Relaxed surfaces of ScPtCd (Cmcm)

Miller indices refer to the conventional cell with roughly a = 4.4 Å, b = 9.6 Å, c = 5.5 Å. A slab's termination, or an adsorbate's site, needn't be the most stable one. Unless it was free, the lattice is the bulk crystal's, which may come from another functional.

A (130) slab (10 Cd, 10 Pt and 10 Sc atoms), relaxed in r2SCAN:
30
Lattice="5.6407 0 0 0 8.0957 0 0 0 25.4599" pbc="T T F"
Cd 2.838 7.567 7.619
Cd 5.624 7.567 7.619
Sc 1.41 2.367 7.696
Pt 1.41 5.064 7.704
Sc 4.231 4.657 8.033
Pt 4.231 1.905 8.18
Pt 1.41 0.76 9.903
Sc 1.41 6.084 10.055
Cd 2.825 3.214 10.302
Cd 5.636 3.214 10.302
Sc 4.231 0.35 10.44
Pt 4.231 5.671 10.556
Sc 1.41 1.68 12.504
Pt 1.41 4.483 12.468
Cd 0 6.974 12.73
Cd 2.82 6.974 12.73
Pt 4.231 1.37 12.992
Sc 4.231 4.172 12.956
Pt 1.41 0.181 14.904
Sc 1.41 5.502 15.02
Cd 0.004 2.638 15.158
Cd 2.816 2.638 15.158
Sc 4.231 7.863 15.404
Pt 4.231 5.092 15.557
Pt 1.41 3.947 17.28
Sc 1.41 1.195 17.427
Pt 4.231 0.788 17.756
Sc 4.231 3.485 17.763
Cd 0.017 6.381 17.841
Cd 2.803 6.381 17.841

A (010) slab (8 Cd, 8 Pt and 8 Sc atoms), relaxed in r2SCAN:
24
Lattice="4.5092 0 0 0 5.6407 0 0 0 32.6947" pbc="T T F"
Cd 0 3.23 7.442
Pt 2.255 4.079 8.826
Sc 2.255 1.238 9.211
Sc 0 4.337 10.24
Pt 0 1.415 10.79
Cd 2.255 2.884 11.777
Cd 2.255 0.072 12.047
Pt 0 4.2 13.025
Sc 0 1.449 13.644
Sc 2.255 4.088 14.614
Pt 2.255 1.341 15.248
Cd 0 5.497 16.237
Cd 0 2.677 16.458
Pt 2.255 4.161 17.447
Sc 2.255 1.268 18.081
Sc 0 4.269 19.05
Pt 0 1.38 19.67
Cd 2.255 2.892 20.647
Cd 2.255 0.064 20.918
Pt 0 4.235 21.905
Sc 0 1.517 22.455
Sc 2.255 4.059 23.483
Pt 2.255 1.259 23.869
Cd 0 0.41 25.253

A (021) slab (20 Cd, 20 Pt and 20 Sc atoms), relaxed in r2SCAN:
60
Lattice="7.5294 0 0 -2.7005 8.6047 0 0 0 32.3652" pbc="T T F"
Cd 0.098 0.037 7.458
Sc 1.038 2.805 8.271
Sc -0.286 6.876 8.277
Cd 4.021 3.611 8.797
Cd 2.521 7.898 8.875
Pt 2.803 0.888 9.202
Pt 6.286 1.945 9.182
Pt 4.881 6.293 9.199
Pt 1.512 5.198 9.31
Sc -0.978 4.423 10.445
Sc 0.431 0.13 10.455
Cd 2.078 2.986 11.014
Cd 0.684 7.335 11.034
Sc 4.682 1.472 11.382
Sc 3.343 5.775 11.439
Pt 0.845 4.987 12.644
Pt 2.198 0.695 12.708
Cd -0.176 2.311 12.677
Pt 4.947 3.913 12.695
Cd -1.517 6.61 12.704
Pt 3.594 8.219 12.691
Sc 2.455 3.159 13.972
Sc 1.124 7.418 13.988
Cd 5.235 1.643 14.418
Cd 3.917 5.954 14.449
Sc 0.474 0.161 14.922
Sc -0.847 4.447 14.924
Cd 3.134 0.982 16.16
Pt 0.754 2.604 16.206
Pt 4.184 3.672 16.159
Cd 1.804 5.294 16.205
Pt -0.598 6.897 16.194
Pt 2.836 7.984 16.171
Sc 5.785 1.829 17.441
Sc 4.464 6.115 17.443
Cd 1.021 0.321 17.916
Cd -0.297 4.632 17.948
Sc 2.483 3.117 18.393
Sc 1.113 7.463 18.377
Pt 4.093 1.289 19.721
Pt -0.009 2.363 19.67
Cd 5.114 3.965 19.688
Pt 2.74 5.581 19.657
Pt -1.357 6.662 19.674
Cd 3.754 8.271 19.661
Sc 1.595 0.501 20.926
Sc 0.256 4.804 20.984
Cd 1.553 7.546 21.331
Cd 2.859 3.29 21.351
Sc 5.916 1.853 21.92
Sc 4.507 6.146 21.91
Pt 3.425 1.078 23.055
Pt -1.348 4.331 23.183
Pt 2.135 5.388 23.163
Pt -2.643 8.588 23.166
Cd -0.283 6.982 23.49
Cd 0.916 2.664 23.569
Sc 3.9 3.471 24.094
Sc 2.524 8.005 24.088
Cd 4.84 6.239 24.907
